Relaxed structures: Cmcm Hf3AlN(001) on R-3m RbSmSe2(0001)

7 cells of Hf3AlN(001) on 8 of RbSmSe2(0001), with [310] along [1-100]; the film is strained by −0.8% and −1.6% in the plane and +1.3% along its normal. The learned potential PET-MAD placed the film on the substrate, for up to three pairs of terminations. DFT then relaxed up to 6 Å on each side of the interface, with the rest of the substrate held and the rest of the film rigid, and the same atoms of each slab alone.

The interface (21 Al, 63 Hf, 21 N, 24 Rb, 48 Se and 24 Sm atoms), relaxed in r2SCAN+rVV10:
201
Lattice="-6.4335 -3.7144 0 8.578 -14.8575 0 0 0 51.2" pbc="T T F"
Rb 4.267 -14.876 6.798
Rb 2.123 -11.161 6.798
Rb -0.022 -7.447 6.798
Rb -2.167 -3.732 6.798
Se 2.141 -16.099 8.895
Se -0.004 -12.385 8.895
Se 4.29 -12.381 8.879
Se -2.148 -8.67 8.895
Se 2.146 -8.667 8.879
Se -4.293 -4.956 8.895
Se 0.001 -4.953 8.879
Se -2.143 -1.238 8.879
Sm 2.122 -13.634 10.422
Sm 6.453 -13.611 10.393
Sm -0.022 -9.919 10.422
Sm 4.309 -9.897 10.393
Sm -2.167 -6.205 10.422
Sm 2.164 -6.183 10.393
Sm -4.311 -2.49 10.422
Sm 0.02 -2.468 10.393
Se 4.289 -14.857 11.942
Se 2.144 -11.143 11.942
Se 6.434 -11.143 11.942
Se 0 -7.429 11.942
Se 4.289 -7.429 11.942
Se -2.144 -3.714 11.942
Se 2.144 -3.714 11.942
Se 0 0 11.942
Rb 2.145 -16.096 14.305
Rb 0 -12.381 14.305
Rb 4.289 -12.381 14.305
Rb -2.144 -8.667 14.305
Rb 2.145 -8.667 14.305
Rb -4.289 -4.952 14.305
Rb 0 -4.952 14.305
Rb -2.144 -1.238 14.305
Se 2.145 -13.619 16.667
Se 6.434 -13.619 16.667
Se 0 -9.905 16.667
Se 4.289 -9.905 16.667
Se -2.144 -6.191 16.667
Se 2.144 -6.191 16.667
Se -4.289 -2.476 16.667
Se 0 -2.476 16.667
Sm 4.289 -14.857 18.259
Sm 2.144 -11.143 18.259
Sm 6.433 -11.143 18.259
Sm 0 -7.429 18.259
Sm 4.289 -7.429 18.259
Sm -2.144 -3.714 18.259
Sm 2.144 -3.714 18.259
Sm 0 0 18.259
Se 2.145 -16.096 19.851
Se 0 -12.381 19.851
Se 4.289 -12.381 19.851
Se -2.144 -8.667 19.851
Se 2.145 -8.667 19.851
Se -4.289 -4.952 19.851
Se 0 -4.952 19.851
Se -2.144 -1.238 19.851
Rb 2.145 -13.619 22.214
Rb 6.434 -13.619 22.214
Rb 0 -9.905 22.214
Rb 4.289 -9.905 22.214
Rb -2.144 -6.191 22.214
Rb 2.144 -6.191 22.214
Rb -4.289 -2.476 22.214
Rb 0 -2.476 22.214
Se 0.001 -14.836 24.536
Se 4.285 -14.846 24.535
Se -2.135 -11.142 24.535
Se -4.295 -7.416 24.543
Se -0.006 -7.423 24.542
Se -6.421 -3.717 24.529
Se 2.135 -11.15 24.551
Se -2.155 -3.723 24.55
Sm 2.135 -16.102 26.113
Sm 4.311 -12.355 26.121
Sm -2.158 -8.67 26.125
Sm 2.166 -8.658 26.119
Sm 0.012 -4.933 26.128
Sm -2.125 -1.226 26.113
Sm -0.031 -12.385 26.151
Sm -4.319 -4.96 26.151
Se 4.278 -17.324 27.671
Se 2.133 -13.63 27.697
Se 6.466 -13.599 27.654
Se -0.01 -9.895 27.681
Se 4.287 -9.897 27.738
Se -2.168 -6.201 27.707
Se 2.17 -6.175 27.665
Se -0.008 -2.466 27.739
Rb 4.362 -14.791 29.645
Rb 0.072 -7.36 29.656
Rb 2.063 -11.185 29.78
Rb -2.217 -3.746 29.775
Hf 5.499 -9.676 32.822
Hf -3.676 -6.495 32.828
Hf -0.312 -1.711 32.84
Hf 5.212 -15.537 32.936
Hf 2.137 -14.46 32.87
Hf 2.443 -8.614 32.888
Hf -0.622 -7.573 32.935
N 4.134 -13.64 33.04
N 1.073 -12.569 33.026
N 1.379 -6.732 33.046
N -1.688 -5.667 33.039
N -4.739 -4.611 33.042
N 7.206 -14.693 33.061
N 4.447 -7.797 33.06
Hf 2.783 -17.538 33.509
Hf 6.145 -12.768 33.513
Hf 3.086 -11.706 33.541
Hf 0.024 -10.642 33.516
Hf -3.041 -9.578 33.512
Hf 0.323 -4.805 33.514
Hf -2.737 -3.743 33.556
Al 4.767 -16.751 35.401
Al 1.712 -15.687 35.373
Hf 7.077 -15.072 35.397
Hf 4.015 -14.005 35.392
Hf 0.946 -12.946 35.385
Al 5.093 -10.904 35.364
Al 2.016 -9.848 35.383
Al -1.046 -8.798 35.395
Hf 4.314 -8.177 35.392
Al -4.108 -7.721 35.361
Hf 1.256 -7.104 35.395
Hf -1.808 -6.049 35.393
Hf -4.878 -4.989 35.387
Al -0.726 -2.945 35.373
Hf 2.802 -17.493 37.276
Hf 6.175 -12.714 37.267
Hf 3.113 -11.655 37.264
Hf 0.047 -10.598 37.276
Hf -3.018 -9.532 37.27
Hf 0.356 -4.754 37.266
Hf -2.709 -3.697 37.269
N 7.224 -14.621 37.625
N 4.16 -13.56 37.625
N 1.097 -12.499 37.625
N -1.967 -11.438 37.625
N 1.403 -6.662 37.625
N -1.66 -5.601 37.625
N -4.724 -4.539 37.625
Hf 5.214 -15.466 37.971
Hf 2.151 -14.405 37.971
Hf 5.521 -9.629 37.971
Hf 2.457 -8.568 37.971
Hf -0.607 -7.507 37.971
Hf -3.67 -6.446 37.971
Hf -0.3 -1.67 37.971
Al 3.226 -16.25 39.846
Al 6.596 -11.474 39.846
Al 3.533 -10.413 39.846
Al 0.469 -9.351 39.846
Al -2.594 -8.29 39.846
Al 0.775 -3.514 39.846
Al -2.288 -2.453 39.846
Hf 7.362 -14.211 39.856
Hf 4.299 -13.15 39.856
Hf 1.235 -12.089 39.856
Hf -1.828 -11.028 39.856
Hf 1.542 -6.252 39.856
Hf -1.522 -5.191 39.856
Hf -4.585 -4.129 39.856
Hf 5.208 -15.48 41.736
Hf 2.145 -14.419 41.736
Hf 5.515 -9.644 41.736
Hf 2.451 -8.582 41.736
Hf -0.613 -7.521 41.736
Hf -3.676 -6.46 41.736
Hf -0.306 -1.684 41.736
N 7.217 -14.634 42.05
N 4.153 -13.573 42.05
N 1.089 -12.511 42.05
N 4.459 -7.736 42.05
N 1.396 -6.675 42.05
N -1.668 -5.613 42.05
N -4.731 -4.552 42.05
Hf 2.796 -17.49 42.44
Hf 6.166 -12.714 42.44
Hf 3.102 -11.653 42.44
Hf 0.039 -10.592 42.44
Hf -3.025 -9.531 42.44
Hf 0.345 -4.755 42.44
Hf -2.719 -3.694 42.44
Hf 7.068 -15.073 44.202
Hf 4.004 -14.012 44.202
Hf 0.941 -12.951 44.202
Hf 4.311 -8.175 44.202
Hf 1.247 -7.114 44.202
Hf -1.816 -6.053 44.202
Hf -4.88 -4.991 44.202
Al 4.754 -16.801 44.452
Al 1.69 -15.74 44.452
Al 5.06 -10.964 44.452
Al 1.997 -9.903 44.452
Al -1.067 -8.842 44.452
Al 2.303 -4.066 44.452
Al -0.761 -3.005 44.452

The strained slab of Cmcm Hf3AlN(001) alone (21 Al, 63 Hf and 21 N atoms), relaxed in r2SCAN+rVV10:
105
Lattice="-6.4335 -3.7144 0 8.578 -14.8575 0 0 0 25.6" pbc="T T F"
Hf 5.202 -15.531 6.995
Hf 2.138 -14.47 6.995
Hf 5.508 -9.694 6.995
Hf 2.444 -8.633 6.995
Hf -0.619 -7.572 6.995
Hf -3.683 -6.51 6.995
Hf -0.313 -1.735 6.995
N 7.2 -14.709 7.181
N 4.136 -13.648 7.181
N 1.072 -12.587 7.181
N 4.442 -7.811 7.181
N 1.379 -6.75 7.181
N -1.685 -5.689 7.181
N -4.748 -4.627 7.181
Hf 2.776 -17.554 7.65
Hf 6.146 -12.779 7.65
Hf 3.083 -11.718 7.65
Hf 0.019 -10.656 7.65
Hf 3.389 -5.881 7.65
Hf 0.326 -4.819 7.65
Hf -2.738 -3.758 7.65
Al 4.776 -16.761 9.502
Al 1.712 -15.699 9.502
Hf 7.072 -15.088 9.52
Hf 4.008 -14.027 9.52
Hf 0.945 -12.965 9.52
Al 5.082 -10.924 9.502
Al 2.019 -9.863 9.502
Al -1.045 -8.801 9.502
Hf 4.315 -8.19 9.52
Hf 1.251 -7.129 9.52
Hf -1.812 -6.067 9.52
Hf -4.876 -5.006 9.52
Al 2.325 -4.026 9.502
Al -0.739 -2.965 9.502
Hf 2.804 -17.507 11.395
Hf 6.173 -12.731 11.395
Hf 3.11 -11.67 11.395
Hf 0.046 -10.609 11.395
Hf -3.017 -9.547 11.395
Hf 0.353 -4.772 11.395
Hf -2.711 -3.71 11.395
N 7.222 -14.636 11.751
N 4.159 -13.575 11.751
N 1.095 -12.514 11.751
N 4.465 -7.738 11.751
N 1.401 -6.677 11.751
N -1.662 -5.616 11.751
N -4.726 -4.554 11.751
Hf 5.213 -15.481 12.098
Hf 2.149 -14.42 12.098
Hf 5.519 -9.644 12.098
Hf 2.455 -8.583 12.098
Hf -0.608 -7.522 12.098
Hf -3.672 -6.461 12.098
Hf -0.302 -1.685 12.098
Al 3.225 -16.265 13.973
Hf 7.361 -14.226 13.982
Hf 4.297 -13.165 13.982
Hf 1.234 -12.104 13.982
Al 6.595 -11.489 13.973
Hf -1.83 -11.043 13.982
Al 3.531 -10.428 13.973
Al 0.468 -9.367 13.973
Al -2.596 -8.305 13.973
Hf 1.54 -6.267 13.982
Hf -1.523 -5.206 13.982
Hf -4.587 -4.145 13.982
Al 0.774 -3.53 13.973
Al -2.29 -2.468 13.973
Hf 5.207 -15.496 15.862
Hf 2.143 -14.434 15.862
Hf 5.513 -9.659 15.862
Hf 2.449 -8.598 15.862
Hf -0.614 -7.536 15.862
Hf -3.678 -6.475 15.862
Hf -0.308 -1.699 15.862
N 7.215 -14.649 16.177
N 4.151 -13.588 16.177
N 1.088 -12.527 16.177
N 4.458 -7.751 16.177
N 1.394 -6.69 16.177
N -1.669 -5.628 16.177
N -4.733 -4.567 16.177
Hf 2.794 -17.505 16.566
Hf 6.164 -12.729 16.566
Hf 3.1 -11.668 16.566
Hf 0.037 -10.607 16.566
Hf -3.027 -9.546 16.566
Hf 0.343 -4.77 16.566
Hf -2.72 -3.709 16.566
Hf 7.066 -15.088 18.329
Hf 4.003 -14.027 18.329
Hf 0.939 -12.966 18.329
Hf 4.309 -8.19 18.329
Hf 1.246 -7.129 18.329
Hf -1.818 -6.068 18.329
Hf -4.881 -5.006 18.329
Al 4.752 -16.816 18.578
Al 1.689 -15.755 18.578
Al 5.059 -10.979 18.578
Al 1.995 -9.918 18.578
Al -1.068 -8.857 18.578
Al 2.301 -4.081 18.578
Al -0.762 -3.02 18.578

The interface (21 Al, 63 Hf, 21 N, 24 Rb, 48 Se and 24 Sm atoms), relaxed in r2SCAN+rVV10:
201
Lattice="-6.4335 -3.7144 0 8.578 -14.8575 0 0 0 51.2" pbc="T T F"
Rb 4.267 -14.876 6.585
Rb 2.123 -11.161 6.585
Rb -0.022 -7.447 6.585
Rb -2.167 -3.732 6.585
Se 2.141 -16.099 8.682
Se -0.004 -12.385 8.682
Se 4.29 -12.381 8.666
Se -2.148 -8.67 8.682
Se 2.146 -8.667 8.666
Se -4.293 -4.956 8.682
Se 0.001 -4.953 8.666
Se -2.143 -1.238 8.666
Sm 2.122 -13.634 10.209
Sm 6.453 -13.611 10.18
Sm -0.022 -9.919 10.209
Sm 4.309 -9.897 10.18
Sm -2.167 -6.205 10.209
Sm 2.164 -6.183 10.18
Sm -4.311 -2.49 10.209
Sm 0.02 -2.468 10.18
Se 4.289 -14.857 11.729
Se 2.144 -11.143 11.729
Se 6.434 -11.143 11.729
Se 0 -7.429 11.729
Se 4.289 -7.429 11.729
Se -2.144 -3.714 11.729
Se 2.144 -3.714 11.729
Se 0 0 11.729
Rb 2.145 -16.096 14.092
Rb 0 -12.381 14.092
Rb 4.289 -12.381 14.092
Rb -2.144 -8.667 14.092
Rb 2.145 -8.667 14.092
Rb -4.289 -4.952 14.092
Rb 0 -4.952 14.092
Rb -2.144 -1.238 14.092
Se 2.145 -13.619 16.454
Se 6.434 -13.619 16.454
Se 0 -9.905 16.454
Se 4.289 -9.905 16.454
Se -2.144 -6.191 16.454
Se 2.144 -6.191 16.454
Se -4.289 -2.476 16.454
Se 0 -2.476 16.454
Sm 4.289 -14.857 18.046
Sm 2.144 -11.143 18.046
Sm 6.433 -11.143 18.046
Sm 0 -7.429 18.046
Sm 4.289 -7.429 18.046
Sm -2.144 -3.714 18.046
Sm 2.144 -3.714 18.046
Sm 0 0 18.046
Se 2.145 -16.096 19.638
Se 0 -12.381 19.638
Se 4.289 -12.381 19.638
Se -2.144 -8.667 19.638
Se 2.145 -8.667 19.638
Se -4.289 -4.952 19.638
Se 0 -4.952 19.638
Se -2.144 -1.238 19.638
Rb 2.145 -13.619 22.001
Rb 6.434 -13.619 22.001
Rb 0 -9.905 22.001
Rb 4.289 -9.905 22.001
Rb -2.144 -6.191 22.001
Rb 2.144 -6.191 22.001
Rb -4.289 -2.476 22.001
Rb 0 -2.476 22.001
Se 4.28 -14.869 24.335
Se 0.008 -14.85 24.333
Se -2.136 -11.14 24.332
Se 2.129 -11.149 24.335
Se -4.283 -7.417 24.334
Se -0.01 -7.433 24.329
Se -6.423 -3.715 24.34
Se -2.161 -3.72 24.34
Sm 2.126 -16.111 25.945
Sm -0.028 -12.392 25.947
Sm 4.303 -12.372 25.916
Sm -2.164 -8.674 25.94
Sm 2.159 -8.657 25.919
Sm 0.014 -4.942 25.919
Sm -2.129 -1.232 25.931
Sm -4.311 -4.966 25.96
Se 4.285 -17.329 27.509
Se 2.141 -13.63 27.482
Se 6.433 -13.613 27.485
Se -0.011 -9.89 27.49
Se 4.281 -9.91 27.5
Se -2.137 -6.202 27.495
Se 2.15 -6.185 27.479
Se -0.003 -2.484 27.505
Rb 4.31 -14.816 29.611
Rb 2.07 -11.189 29.567
Rb 0.062 -7.386 29.633
Rb -2.171 -3.769 29.606
Al 7.892 -15.125 33.053
Al 4.849 -14.035 33.113
Al 1.785 -12.993 33.064
Al -1.276 -11.933 33.056
Al 2.096 -7.167 33.067
Al -1.008 -6.078 33.071
Al -4.042 -5.042 33.052
Hf 3.772 -17.16 33.345
Hf 0.711 -16.064 33.315
Hf 4.066 -11.287 33.336
Hf -2.041 -9.183 33.323
Hf 1.299 -4.395 33.314
Hf 1.005 -10.252 33.36
Hf -1.768 -3.346 33.364
Hf -0.186 -13.716 35.049
Hf 0.114 -7.881 35.046
Hf 0.424 -2.043 35.047
Hf 5.935 -15.844 35.061
Hf 2.873 -14.784 35.056
Hf 3.184 -8.942 35.054
Hf -2.953 -6.824 35.051
N 3.909 -16.713 35.47
N 0.847 -15.651 35.453
N 4.223 -10.876 35.465
N 1.157 -9.812 35.475
N -1.912 -8.752 35.455
N 1.458 -3.98 35.451
N -1.602 -2.918 35.479
Hf 1.896 -17.549 35.81
Hf 5.272 -12.771 35.811
Hf 2.208 -11.713 35.814
Hf -0.859 -10.647 35.815
Hf 2.511 -5.876 35.801
Hf -0.55 -4.817 35.809
Hf -3.621 -3.754 35.819
Hf 4.057 -16.285 37.675
Hf 0.996 -15.224 37.67
Al 6.349 -14.625 37.673
Al 3.287 -13.565 37.673
Al 0.222 -12.504 37.673
Hf 4.366 -10.445 37.672
Hf 1.302 -9.384 37.673
Hf -1.764 -8.326 37.669
Al 3.59 -7.725 37.671
Al 0.529 -6.665 37.67
Al -2.535 -5.608 37.674
Al -5.603 -4.546 37.673
Hf 1.607 -3.552 37.667
Hf -1.456 -2.487 37.674
Hf 1.903 -17.566 39.564
Hf 5.273 -12.79 39.564
Hf 2.209 -11.729 39.564
Hf -0.854 -10.668 39.564
Hf 2.516 -5.892 39.564
Hf -0.548 -4.831 39.564
Hf -3.611 -3.77 39.564
N 3.912 -16.721 39.909
N 0.848 -15.659 39.909
N 4.218 -10.884 39.909
N 1.155 -9.823 39.909
N -1.909 -8.761 39.909
N 1.461 -3.986 39.909
N -1.602 -2.924 39.909
Hf 5.92 -15.87 40.235
Hf 2.857 -14.809 40.235
Hf -0.207 -13.747 40.235
Hf 3.163 -8.972 40.235
Hf 0.1 -7.911 40.235
Hf -2.964 -6.849 40.235
Hf 0.406 -2.074 40.235
Hf 3.771 -17.126 42.137
Hf 0.707 -16.065 42.137
Al 7.895 -15.126 42.149
Al 4.831 -14.064 42.149
Al 1.768 -13.003 42.149
Al -1.296 -11.942 42.149
Hf 4.077 -11.289 42.137
Hf 1.014 -10.228 42.137
Hf -2.05 -9.166 42.137
Al 2.074 -7.166 42.149
Al -0.989 -6.105 42.149
Al -4.053 -5.044 42.149
Hf 1.32 -4.391 42.137
Hf -1.744 -3.33 42.137
Hf 5.912 -15.894 44.056
Hf 2.848 -14.833 44.056
Hf -0.215 -13.772 44.056
Hf 3.154 -8.996 44.056
Hf 0.091 -7.935 44.056
Hf -2.973 -6.874 44.056
Hf 0.397 -2.098 44.056
N 3.893 -16.771 44.493
N 0.83 -15.709 44.493
N 4.199 -10.934 44.493
N 1.136 -9.872 44.493
N -1.928 -8.811 44.493
N 1.442 -4.036 44.493
N -1.621 -2.974 44.493
Hf 1.9 -17.582 44.634
Hf 5.27 -12.807 44.634
Hf 2.206 -11.746 44.634
Hf -0.858 -10.684 44.634
Hf 2.512 -5.909 44.634
Hf -0.551 -4.847 44.634
Hf -3.615 -3.786 44.634

The strained slab of Cmcm Hf3AlN(001) alone (21 Al, 63 Hf and 21 N atoms), relaxed in r2SCAN+rVV10:
105
Lattice="-6.4335 -3.7144 0 8.578 -14.8575 0 0 0 25.6" pbc="T T F"
Al 7.908 -15.085 7.014
Al 4.845 -14.024 7.014
Al 1.781 -12.963 7.014
Al -1.282 -11.902 7.014
Al 2.088 -7.126 7.014
Al -0.976 -6.065 7.014
Al -4.039 -5.004 7.014
Hf 3.773 -17.105 7.282
Hf 0.71 -16.043 7.282
Hf 4.079 -11.268 7.282
Hf 1.016 -10.206 7.282
Hf -2.048 -9.145 7.282
Hf 1.322 -4.37 7.282
Hf -1.741 -3.308 7.282
Hf 5.944 -15.813 9.001
Hf 2.88 -14.751 9.001
Hf -0.184 -13.69 9.001
Hf 3.186 -8.915 9.001
Hf 0.123 -7.853 9.001
Hf -2.941 -6.792 9.001
Hf 0.429 -2.017 9.001
N 3.918 -16.683 9.411
N 0.855 -15.621 9.411
N 4.225 -10.846 9.411
N 1.161 -9.784 9.411
N -1.902 -8.723 9.411
N 1.468 -3.948 9.411
N -1.596 -2.886 9.411
Hf 1.905 -17.52 9.759
Hf 5.275 -12.744 9.759
Hf 2.211 -11.683 9.759
Hf -0.852 -10.622 9.759
Hf 2.518 -5.846 9.759
Hf -0.546 -4.785 9.759
Hf -3.609 -3.724 9.759
Hf 4.066 -16.252 11.618
Hf 1.002 -15.19 11.618
Al 6.356 -14.594 11.621
Al 3.293 -13.533 11.621
Al 0.229 -12.472 11.621
Hf 4.372 -10.415 11.618
Hf 1.309 -9.353 11.618
Hf -1.755 -8.292 11.618
Al 3.599 -7.696 11.621
Al 0.536 -6.635 11.621
Al -2.528 -5.574 11.621
Al -5.592 -4.512 11.621
Hf 1.615 -3.517 11.618
Hf -1.449 -2.455 11.618
Hf 1.911 -17.532 13.511
Hf 5.281 -12.757 13.511
Hf 2.217 -11.696 13.511
Hf -0.846 -10.634 13.511
Hf 2.524 -5.859 13.511
Hf -0.54 -4.798 13.511
Hf -3.603 -3.736 13.511
N 3.92 -16.687 13.856
N 0.857 -15.626 13.856
N 4.226 -10.851 13.856
N 1.163 -9.789 13.856
N -1.901 -8.728 13.856
N 1.469 -3.952 13.856
N -1.594 -2.891 13.856
Hf 5.929 -15.837 14.183
Hf 2.865 -14.775 14.183
Hf -0.199 -13.714 14.183
Hf 3.171 -8.938 14.183
Hf 0.108 -7.877 14.183
Hf -2.956 -6.816 14.183
Hf 0.414 -2.04 14.183
Hf 3.779 -17.093 16.085
Hf 0.715 -16.031 16.085
Al 7.903 -15.092 16.096
Al 4.839 -14.031 16.096
Al 1.776 -12.97 16.096
Al -1.288 -11.908 16.096
Hf 4.085 -11.256 16.085
Hf 1.022 -10.194 16.085
Hf -2.042 -9.133 16.085
Al 2.082 -7.133 16.096
Al -0.981 -6.072 16.096
Al -4.045 -5.01 16.096
Hf 1.328 -4.357 16.085
Hf -1.735 -3.296 16.085
Hf 5.92 -15.861 18.003
Hf 2.856 -14.8 18.003
Hf -0.207 -13.738 18.003
Hf 3.163 -8.963 18.003
Hf 0.099 -7.901 18.003
Hf -2.965 -6.84 18.003
Hf 0.405 -2.065 18.003
N 3.901 -16.737 18.441
N 0.838 -15.676 18.441
N 4.208 -10.9 18.441
N 1.144 -9.839 18.441
N -1.919 -8.778 18.441
N 1.45 -4.002 18.441
N -1.613 -2.941 18.441
Hf 1.908 -17.549 18.581
Hf 5.278 -12.773 18.581
Hf 2.214 -11.712 18.581
Hf -0.85 -10.651 18.581
Hf 2.52 -5.875 18.581
Hf -0.543 -4.814 18.581
Hf -3.607 -3.753 18.581
